Relaxed surfaces of ReCoP (Pnma)

Miller indices refer to the conventional cell with roughly a = 5.7 Å, b = 3.7 Å, c = 6.6 Å. A slab's termination, or an adsorbate's site, needn't be the most stable one. Unless it was free, the lattice is the bulk crystal's, which may come from another functional.

A (210) slab (20 Co, 20 P and 20 Re atoms, net moment 15 μB), relaxed in r2SCAN:
60
Lattice="6.632 0 0 0 9.4047 0 0 0 24.743" pbc="T T F"
P 0.842 0.229 7.275
P 2.474 4.931 7.275
Re 2.079 2.374 7.692
Re 1.237 7.076 7.692
Co 0.371 4.416 7.854
Co 2.945 9.118 7.854
Co 6.17 2.041 7.977
Co 3.778 6.743 7.977
P 4.138 1.508 8.288
P 5.809 6.211 8.288
Re 4.404 3.993 8.369
Re 5.544 8.695 8.369
P 0.787 3.158 9.521
P 2.529 7.861 9.521
Re 1.183 0.658 9.689
Re 2.133 5.36 9.689
Co 2.868 2.732 10.103
Co 0.448 7.434 10.103
Co 3.793 0.322 10.18
Co 6.155 5.025 10.18
Re 5.53 2.341 10.573
Re 4.418 7.043 10.573
P 4.103 4.58 10.683
P 5.845 9.283 10.683
P 2.522 1.454 11.795
P 0.794 6.156 11.795
Re 1.12 3.683 11.94
Re 2.196 8.386 11.94
Co 0.465 1.024 12.323
Co 2.851 5.726 12.323
Co 3.781 3.324 12.42
Co 6.167 8.026 12.42
Re 4.436 0.665 12.803
Re 5.512 5.367 12.803
P 5.838 2.894 12.948
P 4.11 7.597 12.948
P 2.529 4.47 14.06
P 0.787 9.173 14.06
Re 2.214 2.007 14.17
Re 1.102 6.71 14.17
Co 6.184 1.616 14.64
Co 0.477 4.026 14.563
Co 3.764 6.319 14.64
Co 2.839 8.728 14.563
Re 4.499 3.69 15.054
Re 5.449 8.392 15.054
P 4.103 1.19 15.222
P 5.845 5.892 15.222
Re 1.088 0.355 16.374
Re 2.228 5.058 16.374
P 0.822 2.84 16.455
P 2.494 7.542 16.455
Co 2.854 2.307 16.766
Co 0.462 7.009 16.766
Co 6.261 4.634 16.889
Co 3.687 9.337 16.889
Re 5.395 1.974 17.051
Re 4.553 6.676 17.051
P 4.158 4.12 17.468
P 5.79 8.822 17.468

A (101) slab (12 Co, 12 P and 12 Re atoms, net moment 7.3 μB), relaxed in r2SCAN:
36
Lattice="3.7664 0 0 0 8.6998 0 0 0 27.9812" pbc="T T F"
P 2.825 7.519 7.321
Co 2.825 0.923 7.921
Co 0.942 7.966 8.469
P 2.825 3.46 9.002
Re 2.825 5.879 8.958
Re 0.942 1.707 9.319
P 0.942 6.592 10.167
Re 2.825 8.617 10.194
Re 0.942 4.283 10.56
Co 2.825 2.419 11.057
P 0.942 1.045 11.473
Co 2.825 6.021 11.525
Co 0.942 7.705 12.079
P 2.825 4.046 12.396
Co 0.942 2.68 12.821
Re 2.825 0.736 13.152
Re 0.942 5.302 13.327
P 2.825 7.14 13.334
P 0.942 1.559 14.647
Re 2.825 3.398 14.654
Re 0.942 7.963 14.829
Co 2.825 6.019 15.16
P 0.942 4.654 15.585
Co 2.825 0.994 15.903
Co 0.942 2.679 16.457
P 2.825 7.655 16.508
Co 0.942 6.28 16.924
Re 2.825 4.416 17.421
Re 0.942 0.083 17.787
P 2.825 2.108 17.815
Re 2.825 6.993 18.662
Re 0.942 2.821 19.024
P 0.942 5.24 18.979
Co 2.825 0.734 19.512
Co 0.942 7.776 20.06
P 0.942 1.181 20.66

A (112) slab (20 Co, 20 P and 20 Re atoms, net moment 14.9 μB), relaxed in r2SCAN:
60
Lattice="6.7742 0 0 -2.5859 9.1206 0 0 0 24.7665" pbc="T T F"
P 0.436 0.219 7.314
P 4.765 2.676 7.347
Co -0.463 4.311 7.454
Re 2.6 1.794 7.711
Co 3.984 7.199 7.811
Re 1.528 6.41 7.899
Co -0.31 8.296 7.9
Re 2.195 9.069 8.037
P 1.469 3.845 8.109
Re 3.739 4.607 8.228
P -0.957 6.171 8.239
Co -0.137 2.026 8.406
P 2.768 0.453 9.579
Co 4.323 2.244 9.575
P 2.6 7.277 9.653
Re -2.183 8.907 9.81
Re -0.628 4.208 9.996
Co 1.918 5.032 10.08
Co 4.36 6.234 10.215
Re 0.118 7.014 10.211
Re 1.703 2.413 10.314
P 6.11 1.693 10.62
P 3.739 4.013 10.644
Co 1.96 9.047 10.69
Co 2.209 0.114 11.804
P 0.429 5.11 11.832
P -1.874 7.457 11.883
Re 2.479 6.751 12.111
Re 4.054 2.099 12.272
Co -0.122 2.904 12.326
Co 2.216 4.067 12.441
Re 4.815 4.872 12.494
Re 6.389 0.22 12.655
P 1.665 1.862 12.934
P 1.382 8.635 12.883
Co -0.114 6.857 12.963
P 5.129 2.958 14.123
P 2.759 5.279 14.146
Co 4.323 7.045 14.076
Re 0.391 4.559 14.453
Co 4.509 0.737 14.552
Re -0.61 9.078 14.555
Co 0.177 1.94 14.687
Re 2.722 2.763 14.77
Re 1.691 7.185 14.957
P 3.683 8.815 15.114
Co 4.546 4.727 15.191
P -0.674 6.518 15.187
Co 2.231 4.946 16.36
P 3.051 0.801 16.527
Re 5.129 2.365 16.539
P 0.625 3.127 16.658
Re 4.088 7.023 16.729
Re 0.566 0.561 16.867
Co -0.182 7.796 16.867
Co 2.298 8.893 16.956
Re -0.506 5.177 17.056
Co 2.557 2.66 17.313
P 4.103 4.296 17.42
P 1.658 6.752 17.453

A (111) slab (16 Co, 16 P and 16 Re atoms, net moment 11.4 μB), relaxed in r2SCAN:
48
Lattice="6.7742 0 0 2.0941 7.3337 0 0 0 25.6027" pbc="T T F"
Co 1.464 3.953 7.475
P 5.763 0.749 7.705
Co 3.704 1.495 7.764
Re 5.844 3.058 8.016
P 3.487 3.676 8.05
P 4.617 7.112 8.245
Re 1.118 1.742 8.723
Re 2.388 6.481 8.772
P 7.103 5.015 8.894
Co 6.584 7.068 9.46
Re 4.755 5.024 9.554
Co 2.145 4.136 9.901
Re 4.058 2.274 10.231
Co 6.567 3.2 10.29
Co 2.176 0.187 10.543
P 1.621 2.242 11.036
Re 6.368 0.653 11.138
P 2.766 5.881 11.09
Re 7.163 5.372 11.551
P 3.991 0.071 11.668
P 5.095 3.7 11.814
Co 4.558 5.699 12.32
Re 2.727 3.698 12.474
Co 6.907 2.892 12.74
Co 4.547 1.769 12.863
Re 1.953 0.963 13.129
Co 2.216 6.296 13.283
P 6.36 0.961 13.788
P 7.463 4.59 13.934
Re 6.385 6.623 14.052
Re 5.086 4.007 14.465
P 4.008 6.114 14.513
P 3.059 2.419 14.566
Co 2.504 4.474 15.059
Co 4.887 1.461 15.313
Re 7.397 2.387 15.372
Co 2.535 0.525 15.702
Re 2.02 6.971 16.048
Co 6.964 4.926 16.142
P 6.446 6.979 16.708
Re 4.386 5.514 16.83
Re 3.562 2.919 16.88
P 2.157 4.883 17.357
P 1.193 0.985 17.553
Re 5.61 1.603 17.587
Co 0.976 3.166 17.838
P 5.691 3.912 17.898
Co 3.216 0.708 18.128
